Relaxed point defects in Ga2SbAs (I-42d)

Each is one defect in a periodic cell, named by the atoms that it adds and removes. Nearby atoms may have rearranged, and its site needn't be the most stable one. Unless it was free, the lattice is the bulk crystal's, which may come from another functional.

One Ga vacancy (As16Ga31Sb16, net moment 0.6 μB), relaxed in r2SCAN+rVV10:
63
Lattice="-11.7591 0 0 0 -11.7591 0 17.6387 17.6387 11.7168" pbc="T T T"
Sb -5.921 -11.745 0.004
Sb -5.896 -5.885 0.003
As -8.824 -2.908 0.036
As -2.922 -2.922 0
As -8.979 -8.963 0.099
Sb 0.125 0.25 0.252
Ga -7.562 -7.427 1.393
Ga -1.57 -1.413 1.444
Ga -1.57 -7.406 1.485
Ga -4.254 -4.41 1.465
Ga 1.595 -4.41 1.465
Ga -7.562 -1.392 1.536
Ga -4.283 1.47 1.465
Sb 0.125 2.69 2.678
As 2.78 0.144 2.83
As -2.922 -5.898 2.929
As 2.936 -5.911 2.893
Sb -5.896 -2.934 2.926
Sb 0.004 -2.922 2.944
As -2.958 -0.013 2.932
Sb -5.921 2.925 2.925
Ga -1.427 1.329 4.325
Ga 1.458 4.438 4.279
Ga -1.458 -4.562 4.393
Ga 4.397 -4.577 4.378
Ga -4.42 -1.332 4.41
Ga 1.542 -1.289 4.36
Ga 4.356 1.243 4.351
Ga -4.421 4.54 4.372
As 0.007 -0.009 5.837
Sb -2.915 2.938 5.824
Sb 2.95 2.922 5.838
As 0.017 5.817 5.814
As 5.877 0.011 5.875
As 5.881 5.875 5.852
Sb 2.942 8.807 5.856
Sb 8.821 8.81 5.867
Ga 1.315 1.472 7.307
Ga 7.215 1.503 7.335
Ga 4.551 4.413 7.326
Ga 10.43 4.406 7.32
Ga 1.336 7.317 7.311
Ga 7.194 7.348 7.339
Ga 4.563 10.278 7.327
Ga 10.442 10.3 7.319
As 11.761 2.944 8.794
As 5.896 3.003 8.832
Sb 2.964 5.881 8.822
Sb 8.829 5.897 8.808
As 5.886 8.829 8.809
As 11.756 8.808 8.771
Sb 2.941 11.769 8.779
Sb 8.822 11.772 8.79
Ga 13.219 10.152 10.236
Ga 13.217 4.28 10.274
Ga 4.453 7.491 10.321
Ga 10.236 7.576 10.295
Ga 7.422 10.109 10.286
Ga 4.422 13.381 10.253
Ga 10.276 13.396 10.268
Ga 7.338 4.381 10.367
As 14.68 8.833 11.714
Sb 5.884 11.741 11.702
